Relaxed crystal structures

FeCo2Sn4 (C2/m), relaxed in r2SCANh:
{"group": "C2/m", "cell": {"a": 12.495, "b": 4.243, "c": 5.394, "beta": 108.92}, "sites": [["Fe", "2a", 0, 0, 0], ["Co", "4i", 0.2149, 0, 0.3627], ["Sn", "4i", 0.1748, 0, 0.8241], ["Sn", "4i", 0.4368, 0, 0.6813]]}
